Relaxed structures from a DFT study of F at the Σ11 (332)[1-10] symmetric tilt grain boundary in bcc Mo

They can include metastable forms and reference structures, such as a clean host or a free molecule. Learned potentials proposed many of the starting structures, and made any amorphous part.

A periodic cell (FMo151), relaxed in r2SCAN with the first 24 atoms held:
152
Lattice="8.9117 5.225 0 -8.9117 5.225 0 0 0 25.9668" pbc="T T T"
Mo 0 1.098 0.653
Mo -4.456 6.323 0.653
Mo 0 6.323 0.653
Mo 4.456 6.323 0.653
Mo -6.684 4.911 0.96
Mo -2.228 4.911 0.96
Mo 2.228 4.911 0.96
Mo 6.684 4.911 0.96
Mo -4.456 3.46 1.868
Mo 0 3.46 1.868
Mo 4.456 3.46 1.868
Mo 0 8.685 1.868
Mo 0 0.848 24.099
Mo -4.456 6.073 24.099
Mo 0 6.073 24.099
Mo 4.456 6.073 24.099
Mo -2.228 2.299 25.007
Mo 2.228 2.299 25.007
Mo -2.228 7.524 25.007
Mo 2.228 7.524 25.007
Mo -4.456 3.711 25.314
Mo 0 3.711 25.314
Mo 4.456 3.711 25.314
Mo 0 8.936 25.314
Mo 2.226 2.017 2.449
Mo -2.229 2.017 2.454
Mo -2.23 7.243 2.453
Mo 2.226 7.242 2.456
Mo -0.002 0.573 3.153
Mo -4.457 5.8 3.156
Mo -0.004 5.797 3.151
Mo 4.455 5.799 3.15
Mo -6.685 4.383 3.788
Mo -2.23 4.383 3.789
Mo 2.231 4.383 3.79
Mo 6.678 4.384 3.793
Mo -4.461 2.944 4.493
Mo -0.001 2.948 4.496
Mo 4.452 2.947 4.498
Mo -0.004 8.175 4.497
Mo -2.228 1.516 5.149
Mo 2.227 1.518 5.147
Mo -2.23 6.746 5.148
Mo 2.224 6.743 5.145
Mo -0.005 0.084 5.82
Mo -4.457 5.316 5.827
Mo -0.002 5.312 5.821
Mo 4.453 5.308 5.838
Mo -2.234 3.884 6.49
Mo 2.23 3.879 6.502
Mo -2.239 9.107 6.504
Mo 2.227 9.114 6.497
Mo -0.005 2.447 7.163
Mo -4.452 7.675 7.175
Mo -0.014 7.682 7.165
Mo 4.457 7.674 7.152
Mo -6.691 6.243 7.852
Mo -2.231 6.247 7.859
Mo 2.221 6.249 7.852
Mo 6.685 6.233 7.858
Mo -4.455 4.839 8.497
Mo -0.013 4.814 8.478
Mo 4.463 4.811 8.522
Mo -0.01 10.039 8.494
Mo -2.216 3.379 9.194
Mo 2.248 3.378 9.157
Mo -2.279 8.62 9.239
Mo 2.212 8.624 9.189
Mo -0.011 1.952 9.817
Mo -4.464 7.214 9.832
Mo -0.016 7.187 9.812
Mo 4.488 7.208 9.764
Mo 2.217 5.793 10.438
Mo -6.683 5.716 10.592
Mo -2.221 5.706 10.591
Mo 6.684 5.704 10.618
Mo -4.459 4.245 11.022
Mo 0.033 4.268 11.027
Mo -0.019 9.493 11.038
F 3.643 4.596 11.6
Mo 4.396 6.604 12.234
Mo 0.019 1.439 12.304
Mo -4.43 6.585 12.283
Mo 0.027 6.663 12.297
Mo -2.268 2.787 12.377
Mo -2.2 8.006 12.473
Mo 2.209 2.736 12.619
Mo 2.251 8.051 12.568
Mo 4.534 4.151 13.471
Mo -4.447 4.204 13.56
Mo 0.009 4.202 13.574
Mo 0.02 9.43 13.57
Mo 6.678 5.619 14.012
Mo -2.201 5.624 14.063
Mo 2.223 5.647 14.115
Mo -6.676 5.66 14.071
Mo 4.476 7.064 14.744
Mo 0.002 1.854 14.813
Mo -4.428 7.094 14.79
Mo 0.006 7.08 14.805
Mo -2.224 3.247 15.418
Mo 2.253 3.259 15.424
Mo -2.214 8.483 15.422
Mo 2.247 8.486 15.434
Mo -4.443 4.684 16.123
Mo 0.008 4.686 16.139
Mo 4.478 4.695 16.096
Mo 0.009 9.921 16.132
Mo -6.668 6.105 16.771
Mo -2.217 6.1 16.773
Mo 2.246 6.103 16.762
Mo 6.685 6.101 16.764
Mo 0.008 2.308 17.464
Mo -4.442 7.533 17.451
Mo 0.011 7.53 17.465
Mo 4.468 7.529 17.457
Mo -2.22 3.722 18.124
Mo 2.245 3.726 18.123
Mo 2.238 8.948 18.125
Mo -2.223 8.953 18.12
Mo -4.446 5.148 18.803
Mo 0.012 5.149 18.802
Mo 4.461 5.148 18.8
Mo 0.008 10.374 18.8
Mo -2.223 1.345 19.473
Mo 2.237 1.348 19.474
Mo -2.222 6.571 19.473
Mo 2.236 6.572 19.476
Mo -4.449 2.765 20.139
Mo 0.005 2.765 20.141
Mo 4.463 2.765 20.143
Mo 0.004 7.991 20.141
Mo -6.679 4.191 20.824
Mo -2.222 4.19 20.822
Mo 2.232 4.19 20.824
Mo 6.69 4.19 20.821
Mo 0.002 0.381 21.472
Mo -4.453 5.605 21.472
Mo 0.002 5.606 21.474
Mo 4.459 5.605 21.472
Mo -2.226 1.809 22.177
Mo 2.231 1.81 22.178
Mo -2.224 7.034 22.178
Mo 2.232 7.035 22.176
Mo -4.454 3.211 22.816
Mo 0.001 3.211 22.817
Mo 4.458 3.213 22.815
Mo 0.002 8.437 22.817
Mo -6.683 4.655 23.51
Mo -2.227 4.654 23.511
Mo 2.228 4.657 23.512
Mo 6.684 4.654 23.511

A periodic cell (FMo152), relaxed in r2SCAN with the first 24 atoms held:
153
Lattice="8.9117 5.225 0 -8.9117 5.225 0 0 0 25.9668" pbc="T T T"
Mo 0 1.098 0.653
Mo -4.456 6.323 0.653
Mo 0 6.323 0.653
Mo 4.456 6.323 0.653
Mo -6.684 4.911 0.96
Mo -2.228 4.911 0.96
Mo 2.228 4.911 0.96
Mo 6.684 4.911 0.96
Mo -4.456 3.46 1.868
Mo 0 3.46 1.868
Mo 4.456 3.46 1.868
Mo 0 8.685 1.868
Mo 0 0.848 24.099
Mo -4.456 6.073 24.099
Mo 0 6.073 24.099
Mo 4.456 6.073 24.099
Mo -2.228 2.299 25.007
Mo 2.228 2.299 25.007
Mo -2.228 7.524 25.007
Mo 2.228 7.524 25.007
Mo -4.456 3.711 25.314
Mo 0 3.711 25.314
Mo 4.456 3.711 25.314
Mo 0 8.936 25.314
Mo -2.231 2.036 2.449
Mo 2.225 2.036 2.449
Mo -2.23 7.261 2.447
Mo 2.225 7.26 2.449
Mo -0.004 0.594 3.144
Mo -4.461 5.818 3.143
Mo -0.004 5.818 3.143
Mo 4.453 5.819 3.143
Mo -6.688 4.413 3.778
Mo -2.233 4.414 3.777
Mo 2.223 4.413 3.778
Mo 6.679 4.414 3.778
Mo -4.462 2.983 4.485
Mo -0.007 2.984 4.486
Mo 4.448 2.983 4.484
Mo -0.004 8.207 4.484
Mo -2.233 1.567 5.13
Mo 2.222 1.564 5.131
Mo -2.235 6.788 5.128
Mo 2.225 6.787 5.128
Mo -0.006 0.139 5.808
Mo -4.466 5.36 5.812
Mo -0.007 5.361 5.81
Mo 4.448 5.362 5.807
Mo -6.689 3.939 6.479
Mo -2.236 3.94 6.477
Mo 2.219 3.938 6.479
Mo 6.676 3.941 6.473
Mo -0.008 2.515 7.15
Mo -4.466 7.74 7.145
Mo -0.006 7.74 7.14
Mo 4.449 7.739 7.152
Mo -6.694 6.315 7.828
Mo -2.239 6.313 7.821
Mo 2.217 6.316 7.824
Mo 6.673 6.319 7.82
Mo -4.465 4.894 8.481
Mo -0.012 4.896 8.477
Mo 4.442 4.896 8.473
Mo -0.005 10.122 8.471
Mo -2.236 3.463 9.178
Mo 2.213 3.463 9.181
Mo -2.247 8.695 9.153
Mo 2.223 8.688 9.181
Mo -0.01 2.064 9.821
Mo -4.477 7.28 9.809
Mo -0.006 7.284 9.807
Mo 4.447 7.282 9.823
Mo -6.69 5.834 10.523
Mo -2.247 5.835 10.499
Mo 2.21 5.835 10.513
Mo 6.671 5.852 10.501
Mo -4.459 4.427 11.126
Mo -0.021 4.44 11.123
Mo 4.43 4.427 11.117
Mo -0.004 9.662 11.106
Mo -2.271 8.339 11.778
Mo 2.201 8.162 11.948
Mo -2.241 2.967 11.986
Mo 2.22 2.969 11.97
Mo -0.02 1.554 12.328
Mo -4.488 6.779 12.336
Mo -0.006 6.78 12.298
Mo 4.442 6.754 12.337
Mo -4.528 4.028 13.642
Mo 0.068 4.067 13.641
Mo 4.496 4.067 13.643
Mo -2.322 5.181 13.62
Mo 0.062 9.38 13.637
F -1.691 7.233 13.655
Mo -6.722 5.516 13.945
Mo 2.262 5.494 13.944
Mo 6.696 5.522 13.907
Mo 0.009 1.727 14.887
Mo -4.493 6.934 14.895
Mo 0.098 6.95 14.937
Mo 4.457 6.909 14.888
Mo -2.227 3.153 15.398
Mo 2.25 3.163 15.447
Mo -2.225 8.447 15.515
Mo 2.231 8.377 15.466
Mo -4.437 4.606 16.146
Mo -0.003 4.618 16.141
Mo 4.475 4.599 16.155
Mo 0.01 9.844 16.155
Mo -6.683 6.014 16.794
Mo -2.222 6.014 16.778
Mo 2.25 6.006 16.803
Mo 6.695 6.024 16.79
Mo 0.005 2.239 17.484
Mo -4.449 7.452 17.497
Mo 0.013 7.457 17.501
Mo 4.468 7.454 17.489
Mo -2.22 3.65 18.135
Mo 2.234 3.652 18.135
Mo -2.223 8.879 18.15
Mo 2.237 8.878 18.138
Mo -4.448 5.084 18.813
Mo 0.007 5.085 18.814
Mo 4.467 5.084 18.822
Mo 0.006 10.311 18.822
Mo -6.68 6.512 19.488
Mo -2.221 6.508 19.486
Mo 2.236 6.511 19.492
Mo 6.691 6.517 19.486
Mo -4.451 2.717 20.158
Mo 0.007 2.717 20.158
Mo 4.459 2.714 20.158
Mo 0.009 7.94 20.161
Mo -6.676 4.148 20.836
Mo -2.223 4.147 20.832
Mo 2.233 4.147 20.834
Mo 6.69 4.143 20.838
Mo 0.003 0.348 21.483
Mo -4.451 5.573 21.481
Mo 0.001 5.571 21.483
Mo 4.46 5.572 21.483
Mo -2.224 1.781 22.188
Mo 2.231 1.781 22.19
Mo -2.223 7.005 22.188
Mo 2.233 7.004 22.191
Mo -4.454 3.192 22.822
Mo 0.002 3.193 22.821
Mo 4.457 3.191 22.823
Mo 0.004 8.416 22.823
Mo -6.682 4.638 23.518
Mo -2.227 4.638 23.52
Mo 2.23 4.638 23.518
Mo 6.685 4.639 23.519

A periodic cell (FMo152), relaxed in r2SCAN with the first 24 atoms held:
153
Lattice="8.9117 5.225 0 -8.9117 5.225 0 0 0 25.9668" pbc="T T T"
Mo 0 1.098 0.653
Mo -4.456 6.323 0.653
Mo 0 6.323 0.653
Mo 4.456 6.323 0.653
Mo -6.684 4.911 0.96
Mo -2.228 4.911 0.96
Mo 2.228 4.911 0.96
Mo 6.684 4.911 0.96
Mo -4.456 3.46 1.868
Mo 0 3.46 1.868
Mo 4.456 3.46 1.868
Mo 0 8.685 1.868
Mo 0 0.848 24.099
Mo -4.456 6.073 24.099
Mo 0 6.073 24.099
Mo 4.456 6.073 24.099
Mo -2.228 2.299 25.007
Mo 2.228 2.299 25.007
Mo -2.228 7.524 25.007
Mo 2.228 7.524 25.007
Mo -4.456 3.711 25.314
Mo 0 3.711 25.314
Mo 4.456 3.711 25.314
Mo 0 8.936 25.314
Mo -2.231 2.024 2.45
Mo 2.225 2.025 2.449
Mo -2.231 7.249 2.448
Mo 2.225 7.249 2.447
Mo -0.005 0.579 3.144
Mo -4.458 5.804 3.144
Mo -0.003 5.806 3.146
Mo 4.452 5.806 3.145
Mo -6.687 4.393 3.779
Mo -2.231 4.394 3.776
Mo 2.225 4.394 3.779
Mo 6.679 4.392 3.776
Mo -4.464 2.959 4.486
Mo -0.006 2.961 4.485
Mo 4.449 2.96 4.484
Mo -0.005 8.184 4.485
Mo -2.233 1.535 5.13
Mo 2.222 1.531 5.128
Mo -2.232 6.759 5.133
Mo 2.223 6.76 5.135
Mo -0.009 0.101 5.807
Mo -4.46 5.326 5.808
Mo -0.008 5.328 5.808
Mo 4.449 5.328 5.81
Mo -2.234 3.899 6.479
Mo 2.221 3.903 6.481
Mo -2.238 9.124 6.476
Mo 2.221 9.12 6.481
Mo -0.005 2.474 7.144
Mo -4.466 7.696 7.144
Mo -0.005 7.697 7.152
Mo 4.449 7.696 7.152
Mo -6.69 6.265 7.817
Mo -2.235 6.263 7.831
Mo 2.218 6.262 7.831
Mo 6.674 6.264 7.829
Mo -4.46 4.838 8.47
Mo -0.004 4.849 8.482
Mo 4.445 4.84 8.479
Mo -0.011 10.069 8.465
Mo -2.229 3.4 9.173
Mo 2.218 3.41 9.178
Mo -2.249 8.617 9.164
Mo 2.223 8.626 9.188
Mo -0.007 2.005 9.812
Mo -4.475 7.209 9.813
Mo 0.004 7.228 9.825
Mo 4.438 7.216 9.82
Mo -6.685 5.835 10.451
Mo -2.248 5.776 10.518
Mo 6.682 5.764 10.5
Mo 2.227 5.768 10.569
Mo -0.097 9.562 11.03
Mo -4.417 4.319 11.07
Mo -0.006 4.339 11.079
Mo 4.454 4.296 11.077
Mo -2.189 2.904 12.019
Mo -2.26 8.105 12.021
Mo 2.215 2.91 12.063
Mo -0.066 1.542 12.329
F -7.217 4.62 12.309
Mo 4.527 6.643 12.323
Mo -4.497 6.681 12.325
Mo -0.072 6.68 12.325
Mo 2.324 7.794 12.352
Mo 4.47 4.142 13.628
Mo -4.423 4.167 13.629
Mo 0.019 4.166 13.638
Mo 0.009 9.392 13.668
Mo 6.711 5.548 14.018
Mo -2.221 5.583 14.001
Mo 2.241 5.579 13.979
Mo -6.643 5.728 14.186
Mo 4.46 7.038 14.839
Mo 0.023 7.053 14.843
Mo 0.005 1.825 14.859
Mo -4.428 7.038 14.85
Mo -2.221 3.22 15.442
Mo 2.242 3.239 15.465
Mo -2.208 8.447 15.453
Mo 2.252 8.447 15.467
Mo 0.012 4.676 16.146
Mo 4.466 4.67 16.142
Mo -4.434 4.668 16.157
Mo 0.007 9.898 16.16
Mo -6.664 6.083 16.813
Mo -2.211 6.076 16.784
Mo 2.238 6.076 16.789
Mo 6.691 6.077 16.785
Mo 0.007 2.285 17.495
Mo -4.44 7.51 17.492
Mo 0.015 7.509 17.488
Mo 4.468 7.506 17.485
Mo -2.219 3.704 18.14
Mo 2.236 3.706 18.147
Mo -2.219 8.929 18.142
Mo 2.238 8.927 18.146
Mo -4.443 5.127 18.821
Mo 0.01 5.128 18.816
Mo 4.464 5.128 18.814
Mo 0.007 10.353 18.826
Mo -2.223 1.327 19.488
Mo 2.234 1.328 19.493
Mo -2.22 6.552 19.486
Mo 2.235 6.553 19.489
Mo -4.449 2.749 20.156
Mo 0.003 2.752 20.16
Mo 4.462 2.751 20.16
Mo 0.004 7.974 20.158
Mo -6.677 4.175 20.837
Mo -2.222 4.176 20.836
Mo 2.234 4.178 20.836
Mo 6.687 4.175 20.837
Mo 0.001 0.369 21.482
Mo -4.451 5.595 21.483
Mo 0.003 5.596 21.481
Mo 4.458 5.596 21.481
Mo -2.225 1.8 22.189
Mo 2.231 1.801 22.189
Mo -2.224 7.024 22.189
Mo 2.232 7.026 22.19
Mo -4.453 3.205 22.824
Mo 0.002 3.206 22.823
Mo 4.458 3.205 22.824
Mo 0.002 8.43 22.823
Mo -2.227 4.65 23.52
Mo 2.229 4.65 23.519
Mo 6.684 4.65 23.517
Mo -6.684 4.65 23.52

A periodic cell (FMo152), relaxed in r2SCAN with the first 24 atoms held:
153
Lattice="8.9117 5.225 0 -8.9117 5.225 0 0 0 25.9668" pbc="T T T"
Mo 0 1.098 0.653
Mo -4.456 6.323 0.653
Mo 0 6.323 0.653
Mo 4.456 6.323 0.653
Mo -6.684 4.911 0.96
Mo -2.228 4.911 0.96
Mo 2.228 4.911 0.96
Mo 6.684 4.911 0.96
Mo -4.456 3.46 1.868
Mo 0 3.46 1.868
Mo 4.456 3.46 1.868
Mo 0 8.685 1.868
Mo 0 0.848 24.099
Mo -4.456 6.073 24.099
Mo 0 6.073 24.099
Mo 4.456 6.073 24.099
Mo -2.228 2.299 25.007
Mo 2.228 2.299 25.007
Mo -2.228 7.524 25.007
Mo 2.228 7.524 25.007
Mo -4.456 3.711 25.314
Mo 0 3.711 25.314
Mo 4.456 3.711 25.314
Mo 0 8.936 25.314
Mo -2.229 2.038 2.446
Mo 2.227 2.039 2.447
Mo -2.229 7.263 2.445
Mo 2.228 7.263 2.448
Mo -0.001 0.596 3.139
Mo -4.455 5.821 3.139
Mo -0.001 5.823 3.141
Mo 4.457 5.823 3.141
Mo -6.684 4.42 3.771
Mo -2.228 4.418 3.772
Mo 2.228 4.42 3.777
Mo 6.684 4.417 3.773
Mo -4.454 2.989 4.482
Mo -0.002 2.988 4.479
Mo 4.458 2.989 4.479
Mo -0.002 8.214 4.482
Mo -2.225 1.571 5.127
Mo 2.23 1.571 5.122
Mo -2.226 6.796 5.127
Mo 2.229 6.799 5.122
Mo 0 0.144 5.802
Mo -4.453 5.369 5.802
Mo -0.001 5.37 5.8
Mo 4.459 5.37 5.801
Mo -6.681 3.945 6.465
Mo -2.223 3.947 6.472
Mo 6.683 3.948 6.472
Mo 2.231 3.955 6.463
Mo 0.003 2.528 7.143
Mo 0.004 7.75 7.147
Mo 4.46 7.749 7.146
Mo -4.451 7.752 7.141
Mo -6.681 6.319 7.809
Mo -2.224 6.323 7.815
Mo 2.23 6.329 7.808
Mo 6.685 6.324 7.815
Mo -4.438 4.901 8.462
Mo 0.003 4.91 8.468
Mo 4.465 4.91 8.47
Mo -0.008 10.126 8.461
Mo -2.221 3.475 9.174
Mo 2.234 3.484 9.165
Mo -2.224 8.7 9.174
Mo 2.234 8.712 9.16
Mo -0.019 2.067 9.799
Mo -4.429 7.293 9.799
Mo -0.004 7.299 9.821
Mo 4.468 7.299 9.82
Mo -6.678 5.785 10.403
Mo -2.226 5.849 10.511
Mo 2.234 5.93 10.498
Mo 6.695 5.851 10.512
Mo -4.423 4.405 11.105
Mo -0.013 4.454 11.107
Mo 4.481 4.456 11.107
Mo -0.02 9.629 11.102
Mo 2.231 3.263 11.72
Mo -2.205 2.943 11.997
Mo -2.243 8.171 11.994
Mo 2.231 8.223 12.007
Mo -0.034 1.546 12.325
Mo -4.412 6.772 12.322
Mo 0.006 6.777 12.34
Mo 4.457 6.777 12.339
F -6.68 6.517 12.486
Mo -4.469 4.108 13.644
Mo 0.033 4.083 13.636
Mo 4.413 4.083 13.636
Mo 0.004 9.333 13.645
Mo -2.216 5.497 13.911
Mo 6.667 5.499 13.913
Mo 2.226 5.51 13.959
Mo -6.69 5.422 14.278
Mo -0.033 1.723 14.918
Mo -4.434 6.947 14.918
Mo -0.005 6.946 14.873
Mo 4.45 6.946 14.873
Mo -2.228 3.153 15.433
Mo -2.238 8.377 15.432
Mo 2.224 3.145 15.463
Mo 2.224 8.359 15.497
Mo -0.003 4.6 16.145
Mo 4.451 4.6 16.144
Mo -4.423 4.583 16.179
Mo -0.04 9.808 16.18
Mo -6.689 5.991 16.831
Mo -2.22 6.005 16.789
Mo 2.222 6.001 16.789
Mo 6.666 6.005 16.789
Mo -0.01 2.22 17.505
Mo -4.452 7.444 17.504
Mo -0.009 7.44 17.497
Mo 4.458 7.44 17.497
Mo -2.223 3.641 18.148
Mo 2.224 3.641 18.139
Mo -2.242 8.866 18.147
Mo 2.224 8.858 18.154
Mo -4.453 5.073 18.828
Mo -0.004 5.074 18.82
Mo 4.453 5.074 18.819
Mo -0.009 10.299 18.828
Mo -6.687 6.503 19.504
Mo -2.23 6.502 19.493
Mo 2.224 6.497 19.492
Mo 6.679 6.502 19.493
Mo -4.458 2.707 20.163
Mo -0.002 2.71 20.165
Mo 4.452 2.71 20.165
Mo -0.004 7.932 20.163
Mo -6.686 4.137 20.843
Mo -2.229 4.138 20.84
Mo 2.226 4.142 20.84
Mo 6.68 4.138 20.839
Mo -0.006 0.339 21.491
Mo -4.456 5.565 21.49
Mo -0.004 5.567 21.485
Mo 4.453 5.566 21.485
Mo -2.229 1.775 22.192
Mo 2.227 1.775 22.192
Mo -2.228 7.001 22.192
Mo 2.227 7.001 22.193
Mo -4.457 3.188 22.825
Mo -0.002 3.189 22.824
Mo 4.454 3.189 22.825
Mo -0.004 8.413 22.825
Mo -6.685 4.636 23.522
Mo -2.229 4.635 23.524
Mo 2.226 4.636 23.52
Mo 6.682 4.635 23.524

A slab (FMo152), relaxed in r2SCAN with the first 24 atoms held:
153
Lattice="8.9117 5.225 0 -8.9117 5.225 0 0 0 37.54" pbc="T T F"
Mo -0.002 0.821 16.909
Mo -4.458 6.046 16.909
Mo -0.002 6.046 16.909
Mo 4.454 6.046 16.909
Mo -2.23 2.281 17.808
Mo 2.226 2.281 17.808
Mo -2.23 7.506 17.808
Mo 2.226 7.506 17.808
Mo -4.458 3.699 18.123
Mo -0.002 3.699 18.123
Mo 4.454 3.699 18.123
Mo -0.002 8.924 18.123
Mo -0.002 1.111 19.419
Mo -4.458 6.336 19.419
Mo -0.002 6.336 19.419
Mo 4.454 6.336 19.419
Mo -6.686 4.928 19.713
Mo -2.23 4.928 19.713
Mo 2.226 4.928 19.713
Mo 6.682 4.928 19.713
Mo -4.458 3.476 20.641
Mo -0.002 3.476 20.641
Mo 4.454 3.476 20.641
Mo -0.002 8.701 20.641
Mo -4.458 4.198 6.486
Mo -0.002 4.198 6.486
Mo 4.454 4.198 6.486
Mo -0.002 9.423 6.486
Mo -6.687 5.54 7.046
Mo -2.231 5.54 7.046
Mo 2.225 5.54 7.046
Mo 6.681 5.54 7.046
Mo -0.002 1.806 7.619
Mo -4.458 7.031 7.619
Mo -0.002 7.031 7.619
Mo 4.454 7.031 7.619
Mo -2.228 3.154 8.18
Mo 2.228 3.154 8.18
Mo -2.228 8.379 8.18
Mo 2.228 8.379 8.18
Mo -4.457 4.621 8.909
Mo -0.001 4.621 8.909
Mo 4.455 4.621 8.909
Mo -0.001 9.846 8.909
Mo -6.685 6.009 9.569
Mo -2.229 6.009 9.569
Mo 2.226 6.009 9.569
Mo 6.682 6.009 9.569
Mo 0 2.243 10.251
Mo -4.456 7.468 10.251
Mo 0 7.468 10.251
Mo 4.455 7.468 10.251
Mo -2.231 3.653 10.927
Mo 2.225 3.653 10.927
Mo -2.231 8.878 10.927
Mo 2.225 8.878 10.927
Mo -4.457 5.083 11.63
Mo -0.001 5.083 11.63
Mo 4.455 5.083 11.63
Mo -0.001 10.308 11.63
Mo -6.686 6.515 12.287
Mo -2.231 6.515 12.287
Mo 2.225 6.515 12.287
Mo 6.681 6.515 12.287
Mo -4.459 2.719 12.956
Mo -0.003 2.719 12.956
Mo 4.453 2.719 12.956
Mo -0.003 7.944 12.956
Mo -6.686 4.138 13.64
Mo -2.23 4.138 13.64
Mo 2.226 4.138 13.64
Mo 6.682 4.138 13.64
Mo -0.003 0.335 14.276
Mo -4.459 5.56 14.275
Mo -0.003 5.56 14.276
Mo 4.453 5.56 14.275
Mo -2.23 1.765 14.979
Mo 2.225 1.765 14.979
Mo -2.23 6.99 14.979
Mo 2.226 6.99 14.979
Mo -4.459 3.173 15.62
Mo -0.003 3.173 15.62
Mo 4.453 3.173 15.619
Mo -0.003 8.398 15.619
Mo -6.687 4.621 16.31
Mo -2.231 4.621 16.31
Mo 2.225 4.621 16.31
Mo 6.681 4.621 16.311
Mo -2.231 2.046 21.226
Mo 2.225 2.045 21.228
Mo -2.231 7.269 21.228
Mo 2.225 7.27 21.228
Mo -0.004 0.598 21.921
Mo -4.459 5.822 21.921
Mo -0.004 5.823 21.921
Mo 4.453 5.823 21.92
Mo -6.686 4.415 22.56
Mo -2.231 4.415 22.561
Mo 2.225 4.415 22.561
Mo 6.68 4.416 22.557
Mo -4.459 2.985 23.264
Mo -0.004 2.985 23.265
Mo 4.453 2.986 23.267
Mo -0.004 8.21 23.266
Mo -2.231 1.562 23.899
Mo 2.224 1.565 23.898
Mo -2.231 6.79 23.899
Mo 2.226 6.788 23.899
Mo -0.004 0.142 24.583
Mo -4.459 5.368 24.585
Mo -0.006 5.369 24.586
Mo 4.453 5.367 24.583
Mo -6.688 3.94 25.253
Mo -2.231 3.94 25.253
Mo 2.223 3.941 25.254
Mo 6.684 3.934 25.261
Mo -0.002 2.509 25.91
Mo -4.461 7.731 25.91
Mo 0.002 7.727 25.912
Mo 4.454 7.732 25.911
Mo -6.687 6.301 26.612
Mo -2.233 6.303 26.62
Mo 2.225 6.303 26.613
Mo 6.679 6.307 26.614
Mo -4.458 4.89 27.287
Mo -0.002 4.896 27.297
Mo 4.458 4.889 27.285
Mo -0.005 10.116 27.292
Mo -2.227 3.431 27.975
Mo 2.226 3.436 27.969
Mo 2.225 8.649 27.97
Mo -2.243 8.669 27.951
Mo -0.004 2.045 28.625
Mo -4.452 7.276 28.637
Mo -0.017 7.282 28.635
Mo 4.456 7.26 28.634
Mo -6.678 5.802 29.343
Mo -2.236 5.826 29.348
Mo 2.227 5.8 29.352
Mo 6.677 5.784 29.355
Mo 4.471 4.437 29.931
Mo -4.455 4.454 29.911
Mo -0.001 4.489 29.933
Mo 0.001 9.677 29.895
Mo -2.223 2.961 30.493
Mo 2.222 2.957 30.484
Mo 2.211 8.17 30.489
Mo -2.262 8.17 30.582
Mo -0.003 1.623 31.041
Mo -4.526 6.816 31.067
Mo 4.46 6.842 31.052
Mo 0.002 6.869 31.098
F -1.432 7.53 32.458
